Relaxed structures from a DFT study of interstitial F at the (114)[1-10] symmetric tilt grain boundary in C11b MoSi2

They can include metastable forms and reference structures, such as a clean host or a free molecule. Learned potentials proposed many of the starting structures, and made any amorphous part.

A periodic cell (FMo48Si96), relaxed in r2SCAN with the first 24 atoms held:
145
Lattice="6.792 -5.9819 0 6.792 5.9819 0 0 0 24.0344" pbc="T T T"
Si 7.597 -3.349 0.242
Si 5.333 2.633 0.242
Si 9.861 2.633 0.242
Mo 2.32 -0.952 0.492
Mo 6.848 -0.952 0.492
Mo 11.376 -0.952 0.492
Si 2.655 1.518 0.981
Si 7.183 1.518 0.981
Si 11.711 1.518 0.981
Si 4.716 -1.73 1.651
Si 9.244 -1.73 1.651
Si 6.98 4.252 1.651
Si 2.054 0.121 22.04
Si 6.582 0.121 22.04
Si 11.11 0.121 22.04
Si 6.552 -2.538 22.349
Si 4.288 3.444 22.349
Si 8.816 3.444 22.349
Mo 6.556 -5.119 22.925
Mo 4.292 0.863 22.925
Mo 8.82 0.863 22.925
Si 4.53 -1.563 23.307
Si 9.058 -1.563 23.307
Si 6.794 4.419 23.307
Mo 7.033 -5.206 2.046
Mo 4.769 0.777 2.047
Mo 9.298 0.777 2.046
Si 6.958 -2.639 2.543
Si 4.694 3.343 2.547
Si 9.223 3.343 2.547
Si 2.473 -0.055 2.997
Si 7.001 -0.053 2.995
Si 11.53 -0.055 2.996
Mo 4.723 -3.483 3.493
Mo 9.25 -3.482 3.492
Mo 6.987 2.501 3.495
Si 4.725 -0.906 4.034
Si 9.253 -0.907 4.033
Si 6.989 5.073 4.035
Si 6.984 -4.341 4.467
Si 4.72 1.643 4.472
Si 9.249 1.644 4.472
Mo 2.463 -1.778 4.969
Mo 6.991 -1.78 4.958
Mo 11.52 -1.778 4.969
Si 2.456 0.778 5.482
Si 6.986 0.778 5.481
Si 11.513 0.777 5.481
Si 4.72 -2.632 5.949
Si 9.25 -2.633 5.948
Si 6.984 3.348 5.954
Mo 0.193 -0.07 6.441
Mo 4.718 -0.062 6.434
Mo 9.251 -0.064 6.435
Si 6.978 -3.479 6.947
Si 4.713 2.504 6.979
Si 9.249 2.504 6.976
Si 2.451 -0.91 7.447
Si 6.979 -0.909 7.429
Si 11.508 -0.909 7.449
Mo 2.444 1.632 7.925
Mo 6.977 1.632 7.934
Mo 11.501 1.625 7.924
Si 4.705 -1.752 8.437
Si 9.234 -1.761 8.419
Si 6.971 4.216 8.445
Si 6.972 -5.219 8.866
Si 4.712 0.779 8.875
Si 9.25 0.773 8.876
Mo 6.957 -2.663 9.284
Mo 4.695 3.342 9.384
Mo 9.234 3.337 9.375
Si 2.466 -0.126 9.98
Si 6.969 -0.131 9.976
Si 11.504 -0.126 10.006
Si 4.757 -3.474 10.292
Si 9.144 -3.441 10.303
Si 7.022 2.52 10.304
Mo 9.278 -0.876 10.829
Mo 4.697 -0.844 10.84
Mo 7.02 5.086 10.882
Si 6.83 -4.47 11.25
Si 4.513 1.574 11.227
Si 9.054 1.547 11.265
F 6.735 -2.385 12.029
Si 3.735 -2.637 12.245
Si 6.027 3.328 12.249
Si 9.159 -2.613 12.483
Mo 2.198 0.954 12.528
Mo 11.297 0.95 12.513
Mo 6.695 0.981 12.558
Si 1.887 -1.544 12.999
Si 11.095 -1.427 13.086
Si 6.583 -1.364 13.278
Si 6.65 -4.368 13.696
Si 4.368 1.719 13.683
Si 8.878 1.715 13.672
Mo 4.331 -0.787 14.095
Mo 6.577 5.173 14.124
Mo 8.873 -0.778 14.155
Si 4.398 -3.343 14.558
Si 6.639 2.632 14.594
Si 8.838 -3.385 14.676
Si 2.088 0.03 15.049
Si 6.601 0.116 15.139
Si 11.143 0.071 15.079
Mo 6.612 -2.507 15.545
Mo 8.879 3.479 15.541
Mo 4.34 3.474 15.577
Si 6.607 -5.09 16.101
Si 4.328 0.911 16.093
Si 8.886 0.923 16.097
Si 4.339 -1.654 16.525
Si 6.609 4.324 16.54
Si 8.879 -1.644 16.556
Mo 2.066 1.766 17.049
Mo 6.6 1.776 17.046
Mo 11.138 1.778 17.028
Si 2.072 -0.79 17.543
Si 6.599 -0.791 17.559
Si 11.13 -0.786 17.552
Si 6.6 -3.368 18.027
Si 4.335 2.625 18.02
Si 8.866 2.625 18.01
Mo 4.331 0.056 18.503
Mo 8.859 0.06 18.51
Mo 13.388 0.056 18.509
Si 4.33 -2.512 19.035
Si 8.859 -2.514 19.044
Si 6.594 3.47 19.043
Si 2.065 0.896 19.511
Si 6.593 0.902 19.508
Si 11.122 0.903 19.502
Mo 2.067 -1.642 19.991
Mo 6.594 -1.641 19.993
Mo 11.121 -1.64 19.997
Si 6.591 -4.236 20.503
Si 4.327 1.747 20.502
Si 8.857 1.748 20.502
Si 4.32 -0.783 20.938
Si 8.849 -0.782 20.94
Si 6.584 5.199 20.94
Mo 8.862 -3.351 21.438
Mo 4.335 -3.349 21.434
Mo 6.598 2.632 21.437

A periodic cell (FMo48Si96), relaxed in r2SCAN with the first 24 atoms held:
145
Lattice="6.792 -5.9819 0 6.792 5.9819 0 0 0 24.0344" pbc="T T T"
Si 7.597 -3.349 0.242
Si 5.333 2.633 0.242
Si 9.861 2.633 0.242
Mo 2.32 -0.952 0.492
Mo 6.848 -0.952 0.492
Mo 11.376 -0.952 0.492
Si 2.655 1.518 0.981
Si 7.183 1.518 0.981
Si 11.711 1.518 0.981
Si 4.716 -1.73 1.651
Si 9.244 -1.73 1.651
Si 6.98 4.252 1.651
Si 2.054 0.121 22.04
Si 6.582 0.121 22.04
Si 11.11 0.121 22.04
Si 6.552 -2.538 22.349
Si 4.288 3.444 22.349
Si 8.816 3.444 22.349
Mo 6.556 -5.119 22.925
Mo 4.292 0.863 22.925
Mo 8.82 0.863 22.925
Si 4.53 -1.563 23.307
Si 9.058 -1.563 23.307
Si 6.794 4.419 23.307
Mo 7.028 -5.204 2.046
Mo 4.763 0.779 2.047
Mo 9.292 0.779 2.046
Si 6.952 -2.636 2.534
Si 4.689 3.347 2.54
Si 9.217 3.347 2.539
Si 2.467 -0.052 2.989
Si 11.523 -0.052 2.988
Si 6.995 -0.05 2.986
Mo 4.716 -3.477 3.489
Mo 9.242 -3.477 3.491
Mo 6.978 2.506 3.491
Si 4.713 -0.899 4.025
Si 9.245 -0.899 4.022
Si 6.978 5.081 4.029
Si 6.973 -4.338 4.449
Si 4.708 1.654 4.463
Si 9.238 1.653 4.459
Mo 2.452 -1.769 4.962
Mo 6.98 -1.77 4.954
Mo 11.506 -1.769 4.965
Si 2.442 0.785 5.471
Si 6.971 0.795 5.466
Si 11.499 0.787 5.471
Si 4.703 -2.62 5.933
Si 9.237 -2.619 5.935
Si 6.969 3.364 5.937
Mo 0.177 -0.057 6.438
Mo 9.233 -0.052 6.42
Mo 4.704 -0.05 6.43
Si 6.964 -3.503 6.897
Si 4.692 2.525 6.971
Si 9.231 2.521 6.959
Si 2.432 -0.894 7.429
Si 6.963 -0.896 7.387
Si 11.49 -0.895 7.436
Mo 2.417 1.644 7.924
Mo 11.498 1.646 7.918
Mo 6.948 1.666 7.909
Si 4.676 -1.747 8.398
Si 9.233 -1.742 8.405
Si 6.95 4.239 8.44
Si 9.247 0.802 8.844
Si 6.952 -5.204 8.885
Si 4.666 0.807 8.867
Mo 6.932 -2.656 9.309
Mo 9.225 3.352 9.346
Mo 4.671 3.358 9.373
Si 6.956 0.025 9.836
Si 2.403 -0.128 9.982
Si 11.511 -0.122 10.001
Si 4.696 -3.479 10.305
Si 9.178 -3.486 10.316
Si 7.016 2.566 10.3
Mo 9.169 -0.822 10.739
Mo 4.727 -0.848 10.804
Mo 6.98 5.111 10.891
Si 6.88 -4.386 11.29
Si 4.482 1.582 11.288
Si 9.079 1.595 11.259
Si 6.985 -1.707 11.43
Si 3.84 -2.614 12.329
Si 6.032 3.286 12.281
F 9.513 -2.07 12.474
Mo 2.22 0.883 12.527
Mo 6.808 0.858 12.482
Mo 11.289 0.909 12.512
Si 1.931 -1.514 12.964
Si 11.105 -1.521 13.19
Si 6.564 -1.6 13.498
Si 6.728 -4.282 13.643
Si 4.368 1.682 13.682
Si 8.915 1.691 13.674
Mo 4.352 -0.806 14.142
Mo 6.623 5.19 14.113
Mo 8.885 -0.753 14.231
Si 4.405 -3.377 14.605
Si 8.907 -3.421 14.643
Si 6.676 2.621 14.589
Si 2.093 0.014 15.057
Si 6.636 0.106 15.123
Si 11.18 0.06 15.091
Mo 6.628 -2.549 15.641
Mo 4.367 3.464 15.554
Mo 8.897 3.456 15.552
Si 6.63 -5.095 16.093
Si 4.348 0.891 16.099
Si 8.901 0.901 16.117
Si 6.633 4.32 16.535
Si 4.354 -1.664 16.561
Si 8.895 -1.653 16.57
Mo 2.092 1.753 17.049
Mo 6.604 1.773 17.04
Mo 11.154 1.763 17.044
Si 2.086 -0.799 17.55
Si 6.616 -0.796 17.576
Si 11.146 -0.796 17.559
Si 4.344 2.609 18.03
Si 8.878 2.618 18.014
Si 6.617 -3.39 18.068
Mo 4.341 0.05 18.516
Mo 13.402 0.045 18.513
Mo 8.873 0.054 18.528
Si 4.338 -2.521 19.049
Si 6.604 3.463 19.046
Si 8.869 -2.519 19.052
Si 2.074 0.889 19.517
Si 6.602 0.897 19.512
Si 11.131 0.894 19.513
Mo 2.074 -1.647 19.996
Mo 6.602 -1.647 20.006
Mo 11.13 -1.647 19.998
Si 6.598 -4.245 20.515
Si 4.334 1.743 20.507
Si 8.861 1.745 20.506
Si 4.324 -0.787 20.944
Si 8.853 -0.785 20.947
Si 6.59 5.194 20.943
Mo 4.339 -3.354 21.441
Mo 8.867 -3.355 21.442
Mo 6.602 2.629 21.44

A periodic cell (FMo48Si96), relaxed in r2SCAN with the first 24 atoms held:
145
Lattice="6.792 -5.9819 0 6.792 5.9819 0 0 0 24.0344" pbc="T T T"
Si 7.597 -3.349 0.242
Si 5.333 2.633 0.242
Si 9.861 2.633 0.242
Mo 2.32 -0.952 0.492
Mo 6.848 -0.952 0.492
Mo 11.376 -0.952 0.492
Si 2.655 1.518 0.981
Si 7.183 1.518 0.981
Si 11.711 1.518 0.981
Si 4.716 -1.73 1.651
Si 9.244 -1.73 1.651
Si 6.98 4.252 1.651
Si 2.054 0.121 22.04
Si 6.582 0.121 22.04
Si 11.11 0.121 22.04
Si 6.552 -2.538 22.349
Si 4.288 3.444 22.349
Si 8.816 3.444 22.349
Mo 6.556 -5.119 22.925
Mo 4.292 0.863 22.925
Mo 8.82 0.863 22.925
Si 4.53 -1.563 23.307
Si 9.058 -1.563 23.307
Si 6.794 4.419 23.307
Mo 7.056 -5.204 2.055
Mo 4.79 0.778 2.059
Mo 9.319 0.78 2.06
Si 6.975 -2.644 2.537
Si 4.714 3.346 2.549
Si 9.242 3.347 2.551
Si 2.5 -0.056 2.997
Si 7.028 -0.054 2.994
Si 11.556 -0.055 2.996
Mo 4.754 -3.481 3.505
Mo 9.281 -3.482 3.503
Mo 7.016 2.501 3.493
Si 4.764 -0.906 4.039
Si 9.289 -0.904 4.038
Si 7.026 5.074 4.041
Si 7.022 -4.342 4.468
Si 4.756 1.645 4.475
Si 9.287 1.647 4.478
Mo 2.52 -1.772 4.985
Mo 7.034 -1.784 4.965
Mo 11.548 -1.772 4.977
Si 2.499 0.775 5.489
Si 7.033 0.8 5.492
Si 11.567 0.777 5.488
Si 7.037 3.357 5.947
Si 4.763 -2.632 5.965
Si 9.306 -2.635 5.957
Mo 0.25 -0.063 6.453
Mo 4.775 -0.072 6.476
Mo 9.305 -0.068 6.474
Si 7.042 -3.511 6.958
Si 4.797 2.498 6.969
Si 9.287 2.497 6.989
Si 7.042 -1 7.346
Si 11.572 -0.923 7.449
Si 2.516 -0.928 7.464
Mo 7.042 1.707 7.843
Mo 2.497 1.625 7.944
Mo 11.592 1.63 7.943
Si 7.04 4.213 8.432
Si 9.281 -1.765 8.462
Si 4.811 -1.747 8.495
Si 7.06 -5.209 8.909
Si 9.498 0.747 8.905
Si 4.632 0.765 8.894
Mo 7.036 -2.704 9.397
Mo 4.793 3.29 9.378
Mo 9.278 3.297 9.423
F 7.056 0.362 9.453
Si 2.484 -0.153 10.03
Si 11.671 -0.126 9.999
Si 4.802 -3.484 10.328
Si 9.349 -3.514 10.343
Si 7.054 2.668 10.403
Si 7.16 -0.614 10.845
Mo 9.547 -1.018 10.915
Mo 7.077 5.108 10.905
Mo 4.733 -0.941 10.977
Si 6.817 -4.422 11.311
Si 8.929 1.361 11.29
Si 4.578 1.529 11.282
Si 3.555 -2.709 12.148
Si 8.314 -2.629 12.294
Si 6.041 3.398 12.356
Mo 2.21 0.933 12.52
Mo 11.228 0.933 12.517
Mo 6.579 0.997 12.678
Si 6.369 -1.57 13.121
Si 1.862 -1.517 13.093
Si 10.923 -1.534 13.061
Si 6.568 -4.25 13.678
Si 4.307 1.733 13.685
Si 8.799 1.738 13.682
Mo 4.244 -0.783 14.114
Mo 8.776 -0.778 14.092
Mo 6.509 5.214 14.111
Si 8.854 -3.352 14.602
Si 4.302 -3.34 14.569
Si 6.58 2.644 14.651
Si 11.07 0.064 15.044
Si 2.019 0.062 15.063
Si 6.539 0.059 15.08
Mo 6.556 -2.506 15.549
Mo 4.284 3.488 15.556
Mo 8.819 3.486 15.561
Si 6.549 -5.072 16.088
Si 4.292 0.908 16.092
Si 8.817 0.913 16.088
Si 4.295 -1.648 16.529
Si 8.821 -1.64 16.524
Si 6.554 4.342 16.539
Mo 2.025 1.778 17.028
Mo 11.079 1.777 17.023
Mo 6.552 1.775 17.052
Si 2.033 -0.782 17.544
Si 6.559 -0.783 17.546
Si 11.085 -0.781 17.541
Si 6.559 -3.359 18.015
Si 4.294 2.627 18.016
Si 8.826 2.626 18.016
Mo 4.296 0.06 18.505
Mo 8.824 0.06 18.502
Mo 13.351 0.062 18.504
Si 4.299 -2.511 19.034
Si 8.828 -2.51 19.035
Si 6.564 3.471 19.041
Si 2.038 0.902 19.503
Si 6.566 0.901 19.508
Si 11.092 0.903 19.5
Mo 2.044 -1.639 19.992
Mo 6.572 -1.641 19.991
Mo 11.099 -1.638 19.992
Si 6.573 -4.234 20.5
Si 4.309 1.748 20.5
Si 8.838 1.748 20.499
Si 4.305 -0.783 20.938
Si 8.834 -0.782 20.937
Si 6.569 5.2 20.938
Mo 4.322 -3.349 21.436
Mo 8.85 -3.349 21.437
Mo 6.586 2.632 21.439

A periodic cell (FMo48Si96), relaxed in r2SCAN with the first 24 atoms held:
145
Lattice="6.792 -5.9819 0 6.792 5.9819 0 0 0 24.0344" pbc="T T T"
Si 7.597 -3.349 0.242
Si 5.333 2.633 0.242
Si 9.861 2.633 0.242
Mo 2.32 -0.952 0.492
Mo 6.848 -0.952 0.492
Mo 11.376 -0.952 0.492
Si 2.655 1.518 0.981
Si 7.183 1.518 0.981
Si 11.711 1.518 0.981
Si 4.716 -1.73 1.651
Si 9.244 -1.73 1.651
Si 6.98 4.252 1.651
Si 2.054 0.121 22.04
Si 6.582 0.121 22.04
Si 11.11 0.121 22.04
Si 6.552 -2.538 22.349
Si 4.288 3.444 22.349
Si 8.816 3.444 22.349
Mo 6.556 -5.119 22.925
Mo 4.292 0.863 22.925
Mo 8.82 0.863 22.925
Si 4.53 -1.563 23.307
Si 9.058 -1.563 23.307
Si 6.794 4.419 23.307
Mo 9.321 0.776 2.049
Mo 7.057 -5.204 2.05
Mo 4.794 0.776 2.05
Si 6.978 -2.64 2.549
Si 4.715 3.341 2.544
Si 9.242 3.341 2.543
Si 2.502 -0.059 2.992
Si 7.029 -0.058 2.997
Si 11.558 -0.058 2.994
Mo 4.755 -3.487 3.497
Mo 9.283 -3.487 3.492
Mo 7.019 2.494 3.497
Si 4.766 -0.912 4.038
Si 9.294 -0.915 4.029
Si 7.029 5.07 4.033
Si 7.024 -4.344 4.472
Si 4.762 1.636 4.469
Si 9.289 1.637 4.467
Mo 2.509 -1.786 4.957
Mo 7.037 -1.784 4.978
Mo 4.774 4.193 4.968
Si 2.509 0.765 5.477
Si 7.041 0.77 5.489
Si 11.565 0.771 5.484
Si 9.302 -2.649 5.941
Si 4.777 -2.637 5.955
Si 7.042 3.339 5.954
Mo 0.247 -0.075 6.439
Mo 9.303 -0.08 6.432
Mo 4.795 -0.064 6.451
Si 7.042 -3.49 6.98
Si 4.781 2.481 6.96
Si 9.316 2.499 6.957
Si 2.517 -0.916 7.428
Si 11.577 -0.924 7.435
Si 7.045 -0.919 7.47
Mo 2.504 1.613 7.923
Mo 11.582 1.609 7.941
Mo 7.068 1.611 7.982
Si 4.765 -1.768 8.441
Si 9.297 -1.812 8.392
Si 7.037 4.2 8.432
Si 9.351 0.685 8.838
Si 7.054 -5.228 8.878
Si 4.785 0.751 8.898
Mo 4.751 3.3 9.326
Mo 9.326 3.392 9.263
Mo 7.027 -2.658 9.413
Si 2.528 -0.166 9.996
Si 11.632 -0.116 9.988
Si 7.094 -0.159 10.126
Si 9.317 -3.547 10.295
Si 4.799 -3.429 10.341
Si 6.844 2.483 10.319
Mo 9.517 -1.071 10.81
Mo 7.096 5.051 10.841
Mo 4.809 -0.884 10.922
F 8.884 2.288 10.975
Si 6.782 -4.495 11.263
Si 4.501 1.559 11.293
Si 8.738 0.815 11.808
Si 8.193 -2.629 12.148
Si 6.122 3.383 12.339
Si 3.863 -2.609 12.397
Mo 2.16 0.947 12.514
Mo 11.219 0.94 12.539
Mo 6.496 0.981 12.692
Si 10.952 -1.56 13.031
Si 1.907 -1.532 13.025
Si 6.37 -1.527 13.069
Si 6.583 -4.241 13.662
Si 4.258 1.752 13.692
Si 8.781 1.847 13.797
Mo 8.767 -0.76 14.031
Mo 4.25 -0.762 14.143
Mo 6.514 5.215 14.096
Si 4.326 -3.349 14.646
Si 8.829 -3.319 14.563
Si 6.532 2.647 14.66
Si 2.012 0.069 15.046
Si 11.072 0.059 15.037
Si 6.537 0.064 15.092
Mo 6.558 -2.488 15.546
Mo 4.268 3.508 15.55
Mo 8.811 3.502 15.6
Si 6.554 -5.064 16.082
Si 4.281 0.927 16.099
Si 8.812 0.912 16.101
Si 8.817 -1.636 16.523
Si 6.546 4.356 16.535
Si 4.295 -1.633 16.55
Mo 8.811 -4.19 17.024
Mo 11.077 1.78 17.038
Mo 6.549 1.785 17.059
Si 11.082 -0.773 17.542
Si 2.026 -0.765 17.552
Si 6.556 -0.774 17.552
Si 6.558 -3.351 18.014
Si 4.288 2.635 18.017
Si 8.821 2.634 18.029
Mo 4.295 0.067 18.511
Mo 8.821 0.065 18.504
Mo 13.346 0.07 18.505
Si 4.298 -2.506 19.042
Si 8.825 -2.505 19.034
Si 6.56 3.48 19.043
Si 2.034 0.91 19.501
Si 6.564 0.906 19.514
Si 11.091 0.905 19.509
Mo 2.042 -1.635 19.997
Mo 6.57 -1.636 19.993
Mo 11.096 -1.634 19.994
Si 6.572 -4.231 20.5
Si 4.306 1.752 20.502
Si 8.836 1.751 20.503
Si 4.304 -0.779 20.941
Si 8.832 -0.78 20.939
Si 6.568 5.204 20.939
Mo 4.321 -3.348 21.439
Mo 8.848 -3.346 21.436
Mo 6.584 2.635 21.441

A periodic cell (FMo48Si96), relaxed in r2SCAN with the first 24 atoms held:
145
Lattice="6.792 -5.9819 0 6.792 5.9819 0 0 0 24.0344" pbc="T T T"
Si 7.597 -3.349 0.242
Si 5.333 2.633 0.242
Si 9.861 2.633 0.242
Mo 2.32 -0.952 0.492
Mo 6.848 -0.952 0.492
Mo 11.376 -0.952 0.492
Si 2.655 1.518 0.981
Si 7.183 1.518 0.981
Si 11.711 1.518 0.981
Si 4.716 -1.73 1.651
Si 9.244 -1.73 1.651
Si 6.98 4.252 1.651
Si 2.054 0.121 22.04
Si 6.582 0.121 22.04
Si 11.11 0.121 22.04
Si 6.552 -2.538 22.349
Si 4.288 3.444 22.349
Si 8.816 3.444 22.349
Mo 6.556 -5.119 22.925
Mo 4.292 0.863 22.925
Mo 8.82 0.863 22.925
Si 4.53 -1.563 23.307
Si 9.058 -1.563 23.307
Si 6.794 4.419 23.307
Mo 7.044 -5.204 2.056
Mo 4.781 0.778 2.056
Mo 9.309 0.776 2.055
Si 6.969 -2.638 2.548
Si 4.705 3.343 2.547
Si 9.232 3.341 2.539
Si 2.489 -0.055 2.993
Si 7.016 -0.055 2.997
Si 11.543 -0.056 2.995
Mo 4.739 -3.482 3.501
Mo 9.268 -3.481 3.507
Mo 7.003 2.499 3.501
Si 4.75 -0.906 4.036
Si 9.273 -0.909 4.036
Si 7.006 5.077 4.036
Si 7.003 -4.337 4.475
Si 4.742 1.643 4.474
Si 9.268 1.64 4.469
Mo 2.485 -1.781 4.962
Mo 7.016 -1.779 4.981
Mo 11.541 -1.782 4.978
Si 2.481 0.784 5.485
Si 7.015 0.777 5.49
Si 11.539 0.778 5.484
Si 7.007 3.348 5.946
Si 4.754 -2.633 5.951
Si 9.277 -2.63 5.957
Mo 0.223 -0.06 6.448
Mo 9.279 -0.07 6.448
Mo 4.75 -0.064 6.452
Si 7.019 -3.473 6.979
Si 4.751 2.496 6.981
Si 9.271 2.488 6.963
Si 2.52 -0.958 7.357
Si 11.534 -0.905 7.437
Si 7.016 -0.909 7.456
Mo 7.022 1.633 7.946
Mo 11.527 1.643 7.938
Mo 2.481 1.599 7.99
Si 6.986 4.216 8.425
Si 4.753 -1.756 8.46
Si 9.276 -1.765 8.453
Si 6.91 -5.158 8.893
Si 4.793 0.771 8.899
Si 9.297 0.759 8.884
Mo 9.266 3.323 9.344
Mo 7.006 -2.634 9.383
Mo 4.752 3.347 9.352
Si 2.177 -0.225 9.658
Si 7.116 -0.111 9.994
Si 11.54 -0.116 9.994
Si 4.781 -3.45 10.342
Si 7.037 2.563 10.348
Si 9.352 -3.414 10.367
Mo 4.994 -0.914 10.948
Mo 9.357 -0.882 10.879
Mo 6.948 5.112 10.867
F 3.048 -0.166 11.154
Si 6.828 -4.411 11.287
Si 9.088 1.56 11.271
Si 4.727 1.678 11.258
Si 3.831 -2.6 12.332
Si 8.3 -2.603 12.284
Si 6.116 3.368 12.373
Mo 6.774 0.957 12.532
Mo 11.267 0.963 12.514
Mo 2.093 1.011 12.693
Si 6.413 -1.517 13.028
Si 10.946 -1.535 13.004
Si 1.913 -1.555 13.155
Si 4.299 1.737 13.649
Si 6.617 -4.266 13.695
Si 8.897 1.747 13.664
Mo 4.28 -0.769 14.135
Mo 8.804 -0.77 14.089
Mo 6.533 5.189 14.12
Si 4.363 -3.348 14.615
Si 8.861 -3.333 14.619
Si 6.61 2.611 14.628
Si 6.573 0.054 15.047
Si 11.095 0.056 15.038
Si 2.043 0.073 15.095
Mo 4.32 3.485 15.546
Mo 6.573 -2.486 15.556
Mo 8.846 3.481 15.557
Si 6.572 -5.07 16.093
Si 4.315 0.922 16.09
Si 8.843 0.909 16.082
Si 4.322 -1.641 16.539
Si 8.846 -1.64 16.524
Si 6.577 4.339 16.535
Mo 6.578 1.777 17.034
Mo 11.1 1.776 17.032
Mo 2.043 1.781 17.05
Si 6.58 -0.778 17.54
Si 11.104 -0.782 17.538
Si 2.05 -0.781 17.552
Si 6.577 -3.352 18.012
Si 4.312 2.63 18.01
Si 8.844 2.622 18.022
Mo 4.312 0.063 18.507
Mo 8.841 0.063 18.503
Mo 13.367 0.06 18.505
Si 4.315 -2.51 19.038
Si 8.841 -2.508 19.037
Si 6.577 3.472 19.037
Si 2.049 0.904 19.507
Si 6.578 0.901 19.505
Si 11.105 0.902 19.502
Mo 2.054 -1.639 19.994
Mo 6.582 -1.638 19.993
Mo 11.111 -1.638 19.992
Si 6.58 -4.233 20.499
Si 4.318 1.75 20.499
Si 8.846 1.748 20.5
Si 4.313 -0.781 20.938
Si 8.841 -0.781 20.936
Si 6.575 5.201 20.938
Mo 4.327 -3.349 21.438
Mo 8.855 -3.349 21.438
Mo 6.592 2.633 21.437

A periodic cell (FMo48Si96), relaxed in r2SCAN with the first 24 atoms held:
145
Lattice="6.792 -5.9819 0 6.792 5.9819 0 0 0 24.0344" pbc="T T T"
Si 7.597 -3.349 0.242
Si 5.333 2.633 0.242
Si 9.861 2.633 0.242
Mo 2.32 -0.952 0.492
Mo 6.848 -0.952 0.492
Mo 11.376 -0.952 0.492
Si 2.655 1.518 0.981
Si 7.183 1.518 0.981
Si 11.711 1.518 0.981
Si 4.716 -1.73 1.651
Si 9.244 -1.73 1.651
Si 6.98 4.252 1.651
Si 2.054 0.121 22.04
Si 6.582 0.121 22.04
Si 11.11 0.121 22.04
Si 6.552 -2.538 22.349
Si 4.288 3.444 22.349
Si 8.816 3.444 22.349
Mo 6.556 -5.119 22.925
Mo 4.292 0.863 22.925
Mo 8.82 0.863 22.925
Si 4.53 -1.563 23.307
Si 9.058 -1.563 23.307
Si 6.794 4.419 23.307
Mo 4.758 0.782 2.049
Mo 9.286 0.783 2.049
Mo 7.022 -5.2 2.051
Si 6.949 -2.63 2.543
Si 4.685 3.351 2.542
Si 9.213 3.352 2.544
Si 2.46 -0.045 2.994
Si 6.988 -0.044 2.993
Si 11.517 -0.045 2.991
Mo 4.708 -3.469 3.496
Mo 9.236 -3.469 3.498
Mo 6.97 2.514 3.498
Si 4.705 -0.891 4.032
Si 9.232 -0.892 4.029
Si 6.971 5.09 4.032
Si 6.966 -4.32 4.467
Si 4.699 1.658 4.464
Si 9.227 1.663 4.466
Mo 2.438 -1.757 4.969
Mo 6.97 -1.758 4.966
Mo 11.496 -1.757 4.969
Si 2.432 0.8 5.481
Si 6.957 0.801 5.477
Si 11.487 0.805 5.471
Si 4.695 -2.602 5.94
Si 9.22 -2.607 5.944
Si 6.959 3.375 5.944
Mo 0.162 -0.039 6.444
Mo 4.691 -0.039 6.442
Mo 9.218 -0.036 6.434
Si 4.678 2.514 6.947
Si 6.955 -3.446 6.967
Si 9.21 2.541 6.97
Si 2.419 -0.877 7.443
Si 6.944 -0.88 7.432
Si 11.473 -0.886 7.404
Mo 2.426 1.665 7.931
Mo 6.919 1.669 7.925
Mo 11.471 1.68 7.905
Si 4.671 -1.729 8.435
Si 9.188 -1.73 8.42
Si 6.941 4.248 8.424
Si 6.971 -5.161 8.876
Si 4.663 0.8 8.88
Si 9.17 0.832 8.853
Mo 6.946 -2.609 9.354
Mo 4.649 3.39 9.403
Mo 9.177 3.377 9.364
Si 11.44 0.025 9.806
Si 2.417 -0.097 10.01
Si 6.908 -0.093 9.963
Si 9.228 -3.45 10.325
Si 4.736 -3.406 10.295
Si 6.869 2.54 10.308
Mo 9.207 -0.804 10.803
Mo 6.868 5.138 10.835
Mo 4.695 -0.869 10.864
Si 9.071 1.61 11.237
Si 6.815 -4.36 11.284
Si 4.576 1.544 11.268
Si 11.403 -1.409 11.688
Si 3.887 -2.66 12.319
Si 8.369 -2.603 12.33
Mo 2.268 0.942 12.494
Mo 6.772 0.932 12.483
Mo 11.276 0.962 12.462
Si 7.111 3.335 12.494
F 4.399 3.573 12.941
Si 6.46 -1.561 13.017
Si 2.146 -1.434 13.151
Si 6.665 -4.297 13.692
Si 4.429 1.599 13.706
Si 8.946 1.654 13.713
Mo 4.361 -0.835 14.126
Mo 8.834 -0.808 14.103
Mo 6.723 5.191 14.14
Si 4.416 -3.419 14.616
Si 8.995 -3.356 14.588
Si 6.577 2.598 14.672
Si 11.155 -0.057 14.993
Si 6.685 0.011 15.059
Si 2.091 0.053 15.102
Mo 6.635 -2.538 15.551
Mo 8.916 3.438 15.59
Mo 4.384 3.405 15.676
Si 6.626 -5.106 16.093
Si 4.377 0.859 16.118
Si 8.912 0.864 16.093
Si 4.377 -1.693 16.549
Si 8.905 -1.678 16.53
Si 6.641 4.314 16.552
Mo 2.095 1.744 17.043
Mo 11.159 1.727 17.031
Mo 6.639 1.732 17.054
Si 6.626 -0.813 17.541
Si 11.154 -0.814 17.54
Si 2.099 -0.812 17.553
Si 6.625 -3.383 18.009
Si 4.361 2.611 18.027
Si 8.888 2.598 18.019
Mo 4.354 0.031 18.519
Mo 8.878 0.037 18.518
Mo 13.411 0.04 18.521
Si 4.348 -2.538 19.037
Si 8.876 -2.531 19.038
Si 6.613 3.449 19.044
Si 2.081 0.887 19.506
Si 6.611 0.882 19.512
Si 11.137 0.879 19.506
Mo 2.082 -1.656 20.003
Mo 6.606 -1.657 19.998
Mo 11.136 -1.658 20.007
Si 6.602 -4.245 20.499
Si 4.338 1.736 20.502
Si 8.867 1.735 20.5
Si 4.329 -0.794 20.941
Si 8.858 -0.793 20.938
Si 6.593 5.191 20.939
Mo 4.342 -3.357 21.442
Mo 8.87 -3.357 21.443
Mo 6.606 2.624 21.446
